Relaxed structures: Pnma YF3(010) on P21/m ZrS3(001)

2 cells of YF3(010) on 3 of ZrS3(001), with [100] along [1-10]; the film is strained by +2.6% and −1.1% in the plane and −0.1% along its normal. The learned potential PET-MAD placed the film on the substrate, for up to three pairs of terminations. DFT then relaxed up to 6 Å on each side of the interface, with the rest of the substrate held and the rest of the film rigid, and the same atoms of each slab alone.

The interface (72 F, 54 S, 24 Y and 18 Zr atoms), relaxed in r2SCAN+rVV10:
168
Lattice="3.6367 5.1429 0 -7.2734 5.1429 0 0 0 60.48" pbc="T T F"
S -2.734 1.978 7.295
S 0.903 1.978 7.295
S -6.364 5.057 7.288
S -2.727 5.057 7.288
S 0.91 5.057 7.288
S -2.734 7.121 7.295
Zr -0.911 0.947 8.864
Zr -4.548 6.089 8.864
Zr -0.911 6.089 8.864
S -4.546 3.519 9.776
S -0.909 3.518 9.776
S -4.546 8.661 9.776
S -6.365 6.085 10.728
S -2.728 6.085 10.728
S 0.908 6.085 10.728
Zr -2.727 3.515 11.639
Zr 0.909 3.515 11.639
Zr -2.727 8.658 11.639
S -0.909 2.474 13.199
S -4.546 4.537 13.219
S -0.909 4.537 13.219
S 2.728 4.537 13.219
S -4.546 7.617 13.199
S -0.909 7.617 13.199
S -6.364 6.229 16.239
S -2.727 6.229 16.239
S 0.909 6.229 16.239
S -2.727 3.149 16.259
S 0.909 3.149 16.259
S -2.727 8.292 16.259
Zr -0.909 2.108 17.819
Zr -4.546 7.251 17.819
Zr -0.909 7.251 17.819
S -4.546 4.681 18.716
S -0.909 4.681 18.716
S 2.728 4.681 18.716
S -2.727 2.108 19.689
S 0.909 2.108 19.689
S -2.727 7.251 19.689
Zr -6.364 4.681 20.586
Zr -2.727 4.681 20.586
Zr 0.909 4.681 20.586
S -4.546 3.64 22.145
S -0.909 3.64 22.145
S -4.546 8.783 22.145
S -4.546 5.703 22.165
S -0.909 5.703 22.165
S 2.728 5.703 22.165
S -2.727 2.251 25.185
S 0.909 2.251 25.185
S -2.727 4.315 25.205
S 0.909 4.315 25.205
S -2.727 7.394 25.185
S -2.727 9.458 25.205
Zr -4.546 3.274 26.765
Zr -0.909 3.274 26.765
Zr -4.546 8.417 26.765
S -0.92 0.697 27.657
S -4.536 5.848 27.653
S -0.905 5.849 27.671
S -2.729 3.271 28.634
S 0.913 3.273 28.631
S -2.728 8.413 28.633
Zr -6.36 5.837 29.507
Zr 0.911 5.838 29.544
Zr -2.725 5.853 29.535
S -0.894 1.748 31.037
S -4.538 4.79 31.03
S -0.914 4.786 31.086
S 2.74 4.825 31.136
S -4.566 6.86 31.105
S -0.911 6.853 31.171
F 0.524 3.122 33.562
F -3.085 5.67 33.584
F 1.482 6.236 33.619
F -2.111 8.797 33.594
F 0.115 0.587 34.705
F -3.519 3.173 34.742
F -4.343 7.554 34.737
Y -1.284 2.744 34.813
Y 1.834 4.39 34.803
F -0.695 4.987 34.764
Y -4.916 5.308 34.815
Y -1.79 6.966 34.805
F 0.536 3.051 36.127
F -3.102 5.639 36.136
F 1.54 6.21 36.143
F -2.113 8.78 36.135
F -1.885 3.447 36.933
F 2.703 4.058 36.929
F -5.528 6.014 36.928
F -0.929 6.638 36.934
Y 1.37 2.728 38.234
F -4.074 3.923 38.247
F 0.242 4.723 38.245
Y -2.267 5.302 38.234
Y 0.944 6.886 38.237
F -3.399 7.295 38.25
Y -2.696 9.458 38.237
F -0.435 1.347 38.252
F -1.844 3.446 39.51
F 2.689 4.097 39.508
F -5.48 6.018 39.51
F -0.948 6.668 39.508
F 0.585 3.016 40.369
F -3.052 5.587 40.369
F 1.473 6.24 40.369
F -2.164 8.812 40.369
F 0.063 0.639 41.644
Y -1.316 2.802 41.646
F -3.574 3.21 41.644
Y 1.917 4.378 41.646
F -0.596 4.959 41.642
Y -4.952 5.373 41.646
Y -1.719 6.95 41.646
F -4.232 7.53 41.642
F 0.583 3.016 42.923
F -3.053 5.588 42.923
F 1.474 6.241 42.922
F -2.163 8.812 42.922
F -1.841 3.446 43.783
F 2.686 4.101 43.784
F -5.477 6.018 43.783
F -0.951 6.673 43.784
F -0.431 1.335 45.061
Y 1.354 2.737 45.059
F -4.068 3.906 45.061
F 0.228 4.727 45.061
Y -2.283 5.309 45.059
Y 0.95 6.882 45.06
F -3.408 7.299 45.061
Y -2.687 9.453 45.06
F -1.844 3.446 46.338
F 2.689 4.097 46.336
F -5.48 6.018 46.338
F -0.948 6.668 46.336
F 0.585 3.016 47.198
F -3.052 5.587 47.198
F 1.473 6.24 47.197
F -2.164 8.812 47.197
F 0.067 0.632 48.469
Y -1.312 2.802 48.481
F -3.569 3.203 48.469
Y 1.906 4.385 48.482
F -0.601 4.961 48.471
Y -4.948 5.373 48.481
Y -1.731 6.956 48.482
F -4.237 7.533 48.471
F 0.574 3.048 49.777
F -3.063 5.619 49.777
F 1.51 6.245 49.776
F -2.127 8.816 49.776
F -1.892 3.473 50.596
F 2.732 4.062 50.597
F -5.528 6.045 50.596
F -0.905 6.634 50.597
Y 1.435 2.714 51.918
Y -2.202 5.285 51.918
Y 0.908 6.942 51.918
Y -2.729 9.514 51.918
F -0.504 1.408 51.983
F -4.141 3.979 51.983
F 0.324 4.682 51.982
F -3.313 7.253 51.982
F -1.966 3.458 53.181
F 2.744 3.982 53.181
F -5.603 6.029 53.181
F -0.893 6.553 53.181

The strained slab of Pnma YF3(010) alone (72 F and 24 Y atoms), relaxed in r2SCAN+rVV10:
96
Lattice="3.6367 5.1429 0 -7.2734 5.1429 0 0 0 33.6" pbc="T T F"
F 0.522 3.123 6.999
F -3.113 5.695 7
F 1.601 6.219 7
F -2.036 8.79 7
F 0.138 0.557 8.185
F -3.498 3.13 8.189
F -0.688 5.001 8.189
F -4.328 7.572 8.185
Y -1.272 2.731 8.251
Y 1.828 4.396 8.251
Y -4.908 5.303 8.251
Y -1.807 6.968 8.252
F 0.537 3.052 9.572
F -3.099 5.624 9.572
F 1.529 6.209 9.572
F -2.108 8.78 9.572
F -1.879 3.441 10.379
F 2.701 4.059 10.378
F -5.515 6.012 10.379
F -0.935 6.631 10.379
F -0.437 1.344 11.692
Y 1.371 2.725 11.681
F -4.074 3.917 11.691
F 0.245 4.721 11.689
Y -2.266 5.296 11.682
Y 0.942 6.885 11.681
F -3.393 7.293 11.689
Y -2.695 9.457 11.681
F -1.843 3.442 12.958
F 2.689 4.093 12.956
F -5.48 6.014 12.958
F -0.948 6.664 12.956
F 0.585 3.012 13.817
F -3.051 5.583 13.817
F 1.474 6.236 13.817
F -2.163 8.807 13.817
F 0.063 0.635 15.092
Y -1.315 2.798 15.093
F -3.573 3.206 15.092
Y 1.918 4.374 15.093
F -0.595 4.955 15.09
Y -4.952 5.369 15.093
Y -1.719 6.946 15.093
F -4.232 7.526 15.09
F 0.584 3.012 16.37
F -3.053 5.583 16.37
F 1.474 6.237 16.369
F -2.163 8.808 16.369
F -1.84 3.442 17.231
F 2.686 4.098 17.232
F -5.477 6.014 17.231
F -0.95 6.669 17.232
F -0.431 1.33 18.509
Y 1.355 2.733 18.507
F -4.067 3.902 18.509
F 0.229 4.723 18.508
Y -2.282 5.305 18.507
Y 0.95 6.878 18.507
F -3.408 7.295 18.508
Y -2.686 9.449 18.507
F -1.843 3.442 19.786
F 2.689 4.093 19.784
F -5.48 6.014 19.786
F -0.948 6.664 19.784
F 0.585 3.012 20.645
F -3.051 5.583 20.645
F 1.474 6.236 20.645
F -2.163 8.807 20.645
F 0.068 0.628 21.916
Y -1.311 2.798 21.929
F -3.569 3.199 21.916
Y 1.906 4.381 21.929
F -0.6 4.957 21.918
Y -4.948 5.37 21.929
Y -1.731 6.952 21.929
F -4.237 7.529 21.918
F 0.574 3.044 23.224
F -3.062 5.615 23.224
F 1.51 6.241 23.224
F -2.127 8.812 23.224
F -1.891 3.469 24.044
F 2.732 4.058 24.044
F -5.528 6.041 24.044
F -0.904 6.63 24.044
F -0.504 1.404 25.43
Y 1.435 2.71 25.365
F -4.14 3.975 25.43
F 0.324 4.678 25.43
Y -2.202 5.281 25.365
Y 0.908 6.938 25.366
F -3.313 7.249 25.43
Y -2.728 9.51 25.366
F -1.965 3.454 26.629
F 2.744 3.978 26.629
F -5.602 6.025 26.629
F -0.893 6.549 26.629
